Relaxed crystal structures

Mg2In2Te5 (C2), relaxed in r2SCAN+rVV10:
{"group": "C2", "cell": {"a": 14.097, "b": 6.29, "c": 10.033, "beta": 135.02}, "sites": [["Mg", "4c", 0.2083, 0, 0.8128], ["In", "4c", 0.3989, -0.0313, 0.6075], ["Te", "4c", 0.0954, 0.2149, 0.9126], ["Te", "4c", 0.1803, 0.7606, 0.2738], ["Te", "2b", 0, 0.7384, 0.5]]}
